Relaxed structures: Im-3m Na(100) on I41md TaP(101)

8 cells of Na(100) on 7 of TaP(101), with [011] along [10-1]; the film is strained by −0.1% and −1.9% in the plane and +1.9% along its normal. The learned potential PET-MAD placed the film on the substrate, for up to three pairs of terminations. DFT then relaxed up to 6 Å on each side of the interface, with the rest of the substrate held and the rest of the film rigid, and the same atoms of each slab alone.

The interface (Na48P56Ta56), relaxed in r2SCAN+rVV10:
160
Lattice="0 11.8246 0 -11.6119 -5.9123 0 0 0 38.4" pbc="T T F"
Ta -8.297 -0.064 7.573
Ta -4.98 -0.064 7.573
Ta -1.662 -0.064 7.573
Ta -9.956 5.849 7.573
Ta -6.639 5.849 7.573
Ta -3.321 5.848 7.573
Ta -0.003 5.848 7.573
Ta -8.294 -3.668 8.249
Ta -9.953 2.245 8.249
Ta -6.636 2.245 8.249
Ta -3.318 2.245 8.249
Ta 0 2.245 8.249
Ta -4.977 8.157 8.249
Ta -1.659 8.157 8.249
P -9.953 -1.728 8.525
P -6.635 -1.728 8.525
P -8.294 4.185 8.525
P -4.976 4.185 8.525
P -1.659 4.185 8.525
P -3.317 10.097 8.525
P 0 10.097 8.525
P -9.953 -4.875 9.644
P -8.294 1.037 9.644
P -4.977 1.037 9.644
P -1.659 1.037 9.644
P -6.636 6.95 9.644
P -3.318 6.95 9.644
P 0 6.95 9.644
Ta -8.293 -1.307 10.525
Ta -4.976 -1.307 10.525
Ta -9.952 4.605 10.525
Ta -6.635 4.605 10.525
Ta -3.317 4.605 10.525
Ta 0.001 4.605 10.525
Ta -1.658 10.517 10.525
Ta -9.953 1.441 11.432
Ta -6.635 1.441 11.432
Ta -3.317 1.441 11.432
Ta 0 1.441 11.432
Ta -8.294 7.354 11.432
Ta -4.976 7.354 11.432
Ta -1.658 7.354 11.432
P -9.954 -2.63 11.888
P -6.636 -2.631 11.888
P -8.295 3.282 11.888
P -4.977 3.282 11.888
P -1.659 3.282 11.888
P -3.318 9.194 11.888
P -0.001 9.194 11.888
P -8.294 0.025 12.694
P -4.976 0.025 12.694
P -1.659 0.025 12.694
P -9.953 5.937 12.694
P -6.635 5.937 12.694
P -3.318 5.937 12.694
P 0 5.937 12.694
Ta -8.294 -2.258 13.755
Ta -4.976 -2.258 13.755
Ta -9.953 3.654 13.755
Ta -6.635 3.654 13.755
Ta -3.318 3.654 13.755
Ta 0 3.654 13.755
Ta -1.659 9.566 13.755
Ta -9.951 0.482 14.559
Ta -6.634 0.482 14.56
Ta -3.317 0.481 14.56
Ta 0 0.481 14.561
Ta -8.295 6.394 14.56
Ta -4.978 6.394 14.559
Ta -1.658 6.394 14.559
P -9.955 -3.608 15.125
P -8.294 2.304 15.124
P -4.976 2.304 15.125
P -1.66 2.305 15.125
P -6.638 8.216 15.124
P -3.319 8.216 15.123
P 0 8.216 15.123
P -8.291 -0.899 15.847
P -4.977 -0.899 15.849
P -9.954 5.013 15.85
P -6.64 5.013 15.847
P -3.319 5.014 15.846
P 0 5.014 15.847
P -1.659 10.925 15.849
Ta -8.298 -3.125 17.019
Ta -9.954 2.787 17.017
Ta -6.636 2.787 17.019
Ta -3.321 2.788 17.02
Ta 0 2.788 17.02
Ta -4.98 8.699 17.016
Ta -1.661 8.698 17.016
Ta -9.948 -0.37 17.652
Ta -6.633 -0.376 17.663
Ta -3.32 -0.384 17.664
Ta -11.611 5.526 17.666
Ta -8.294 5.532 17.666
Ta -4.982 5.541 17.653
Ta -1.658 5.541 17.656
P -1.661 1.39 18.35
P -9.957 -4.514 18.374
P -8.294 1.405 18.375
P -4.978 1.404 18.38
P -6.641 7.316 18.373
P -3.322 7.318 18.37
P -0.001 7.32 18.373
P -11.597 -1.652 19.042
P -8.294 -1.67 19.049
P -3.331 4.26 19.041
P -4.98 -1.678 19.054
P -9.949 4.234 19.058
P -6.632 4.236 19.054
P -1.661 10.141 19.058
Na -9.923 0.099 20.706
Na -6.637 0.089 20.742
Na -3.342 0.059 20.741
Na -0.012 0.079 20.746
Na -1.658 2.931 20.684
Na -5.014 6.005 20.713
Na -1.657 6.054 20.704
Na -9.957 -3.001 20.818
Na -6.652 -3.001 20.822
Na -11.598 2.925 20.847
Na -8.28 2.909 20.832
Na -8.301 5.998 20.754
Na -3.341 8.816 20.838
Na -4.949 2.933 20.857
Na -11.566 -1.331 23.598
Na -1.852 1.586 23.594
Na -3.304 4.893 23.724
Na -10.02 -4.897 24.083
Na -7.877 -1.563 24.106
Na -5.193 1.076 24.094
Na -10.056 1.772 24.091
Na -7.22 4.389 24.099
Na -5.162 7.743 24.062
Na -1.76 9.866 24.129
Na -10.475 -1.688 26.682
Na -4.669 -1.688 26.682
Na -7.572 1.268 26.682
Na -1.766 1.268 26.682
Na -10.475 4.224 26.682
Na -4.669 4.224 26.682
Na -7.572 7.18 26.682
Na -1.766 7.18 26.682
Na -10.483 -4.655 28.798
Na -7.58 -1.699 28.798
Na -10.483 1.257 28.798
Na -4.677 1.257 28.798
Na -7.58 4.213 28.798
Na -1.774 4.213 28.798
Na -4.677 7.169 28.798
Na -1.774 10.126 28.798
Na -10.482 -1.696 30.945
Na -4.676 -1.696 30.945
Na -7.578 1.26 30.945
Na -1.773 1.26 30.945
Na -10.482 4.217 30.945
Na -4.676 4.216 30.945
Na -7.578 7.173 30.945
Na -1.773 7.173 30.945

The strained slab of Im-3m Na(100) alone (Na48), relaxed in r2SCAN+rVV10:
48
Lattice="0 11.8246 0 -11.6119 -5.9123 0 0 0 24" pbc="T T F"
Na -10.48 -4.61 6.673
Na -7.586 -1.645 6.668
Na -10.482 1.3 6.684
Na -4.673 1.297 6.665
Na -7.579 4.251 6.665
Na -1.764 4.268 6.669
Na -4.68 7.221 6.658
Na -1.768 10.167 6.663
Na -10.487 -1.66 8.87
Na -4.682 -1.652 8.863
Na -7.577 1.305 8.87
Na -1.778 1.303 8.86
Na -10.482 4.26 8.873
Na -4.675 4.256 8.863
Na -7.577 7.213 8.861
Na -1.774 7.22 8.863
Na -10.489 -4.613 10.962
Na -7.585 -1.655 10.969
Na -10.487 1.3 10.968
Na -4.68 1.305 10.965
Na -7.578 4.257 10.964
Na -1.778 4.257 10.965
Na -4.682 7.205 10.963
Na -1.774 10.172 10.964
Na -10.486 -1.652 13.078
Na -4.68 -1.652 13.078
Na -7.583 1.304 13.078
Na -1.777 1.304 13.078
Na -10.486 4.261 13.078
Na -4.68 4.26 13.078
Na -7.583 7.217 13.078
Na -1.777 7.217 13.078
Na -10.494 -4.618 15.194
Na -7.591 -1.662 15.194
Na -10.494 1.294 15.194
Na -4.688 1.294 15.194
Na -7.591 4.25 15.194
Na -1.785 4.25 15.194
Na -4.688 7.206 15.194
Na -1.785 10.162 15.194
Na -10.493 -1.659 17.342
Na -4.687 -1.659 17.342
Na -7.59 1.297 17.342
Na -1.784 1.297 17.342
Na -10.493 4.253 17.342
Na -4.687 4.253 17.342
Na -7.59 7.209 17.342
Na -1.784 7.209 17.342

The interface (Na48P56Ta56), relaxed in r2SCAN+rVV10:
160
Lattice="0 11.8246 0 -11.6119 -5.9123 0 0 0 38.4" pbc="T T F"
P -9.966 -4.138 7.135
P -8.307 1.774 7.135
P -4.989 1.774 7.135
P -1.671 1.774 7.135
P -6.648 7.686 7.135
P -3.33 7.686 7.135
P -0.012 7.686 7.135
Ta -8.294 -0.27 8.368
Ta -4.976 -0.27 8.368
Ta -1.658 -0.271 8.368
Ta -9.953 5.642 8.368
Ta -6.635 5.642 8.368
Ta -3.317 5.642 8.368
Ta 0.001 5.642 8.368
Ta -8.294 -3.637 8.99
Ta -9.953 2.275 8.99
Ta -6.636 2.275 8.99
Ta -3.318 2.275 8.99
Ta 0 2.275 8.99
Ta -4.977 8.188 8.99
Ta -1.659 8.188 8.99
P -9.953 -1.767 9.469
P -6.635 -1.767 9.469
P -8.294 4.146 9.469
P -4.976 4.146 9.469
P -1.658 4.146 9.469
P -3.317 10.058 9.469
P 0 10.058 9.469
P -9.954 -4.939 10.401
P -8.295 0.973 10.401
P -4.977 0.973 10.401
P -1.66 0.973 10.401
P -6.636 6.885 10.401
P -3.319 6.885 10.401
P -0.001 6.885 10.401
Ta -8.293 -1.344 11.397
Ta -4.976 -1.344 11.397
Ta -9.952 4.569 11.397
Ta -6.635 4.569 11.397
Ta -3.317 4.569 11.397
Ta 0.001 4.569 11.397
Ta -1.658 10.481 11.397
Ta -9.953 1.401 12.217
Ta -6.635 1.401 12.217
Ta -3.317 1.401 12.217
Ta 0 1.401 12.217
Ta -8.294 7.313 12.217
Ta -4.976 7.313 12.217
Ta -1.658 7.313 12.217
P -9.953 -2.699 12.728
P -6.635 -2.699 12.728
P -8.294 3.214 12.728
P -4.976 3.214 12.728
P -1.659 3.214 12.728
P -3.318 9.126 12.728
P 0 9.126 12.728
P -8.294 0.025 13.524
P -4.976 0.025 13.524
P -1.659 0.025 13.524
P -9.953 5.937 13.524
P -6.635 5.937 13.524
P -3.318 5.937 13.524
P 0 5.937 13.524
Ta -8.295 -2.26 14.592
Ta -4.978 -2.259 14.591
Ta -9.95 3.653 14.594
Ta -6.633 3.651 14.596
Ta -3.317 3.653 14.598
Ta -0.002 3.653 14.596
Ta -1.657 9.565 14.591
Ta -9.952 0.45 15.394
Ta -6.634 0.457 15.393
Ta -3.317 0.457 15.394
Ta 0 0.456 15.393
Ta -8.294 6.366 15.393
Ta -4.977 6.362 15.394
Ta -1.659 6.364 15.395
P -9.955 -3.633 15.924
P -11.609 2.28 15.916
P -8.292 2.279 15.926
P -4.974 2.283 15.935
P -1.662 2.282 15.934
P -6.638 8.19 15.92
P -3.321 8.192 15.914
P -8.287 -0.933 16.724
P -4.978 -0.924 16.721
P -9.952 4.989 16.726
P -6.64 4.98 16.729
P -3.316 4.985 16.733
P -0.005 4.983 16.732
P -1.658 10.901 16.722
Ta -4.983 8.642 17.748
Ta -1.66 8.637 17.738
Ta -11.61 -3.196 17.761
Ta -8.297 -3.196 17.755
Ta -9.952 2.728 17.755
Ta -6.637 2.72 17.768
Ta -3.319 2.727 17.782
Ta -3.32 -0.351 18.432
Ta -9.943 -0.341 18.429
Ta -6.631 -0.328 18.437
Ta -8.294 5.579 18.443
Ta -4.984 5.576 18.437
Ta 0 11.472 18.439
Ta -1.66 5.587 18.451
P -9.957 -4.497 19.235
P -11.604 1.432 19.18
P -8.299 1.434 19.249
P -1.659 1.414 19.244
P -6.632 7.352 19.243
P -3.328 7.351 19.176
P -4.972 1.418 19.251
Na -8.376 -2.391 20.749
Na -0.107 3.567 20.729
Na -5.07 -2.296 20.772
Na -6.489 3.508 20.812
Na -9.81 3.604 20.8
Na -1.637 9.137 20.826
Na -3.284 3.588 20.866
Na -3.303 0.537 21.632
Na -10.164 0.659 21.565
Na -4.74 6.619 21.585
Na -0.01 0.544 21.693
Na -6.865 0.501 21.817
Na -8.096 6.49 21.793
Na -1.524 6.1 23.075
Na -10.214 -2.453 23.684
Na -11.582 3.403 24.046
Na -3.303 9.343 23.968
Na -7.497 3.357 24.411
Na -6.882 -2.726 24.457
Na -1.853 2.792 24.525
Na -4.791 0.597 24.816
Na -4.632 5.776 24.835
Na -9.803 0.48 25.008
Na -9.937 6.224 24.969
Na -10.159 -2.725 27.164
Na -7.256 0.231 27.164
Na -1.45 0.231 27.164
Na -10.159 3.187 27.164
Na -4.354 3.187 27.164
Na -7.256 6.143 27.164
Na -1.45 6.143 27.164
Na -4.354 9.099 27.164
Na -7.265 -2.736 29.28
Na -10.168 0.22 29.28
Na -4.362 0.22 29.28
Na -7.265 3.176 29.28
Na -1.459 3.176 29.28
Na -10.168 6.132 29.28
Na -4.362 6.132 29.28
Na -1.459 9.089 29.28
Na -10.166 -2.733 31.427
Na -7.263 0.223 31.427
Na -1.457 0.223 31.427
Na -10.166 3.179 31.427
Na -4.36 3.179 31.427
Na -7.263 6.136 31.427
Na -1.457 6.136 31.427
Na -4.36 9.092 31.427
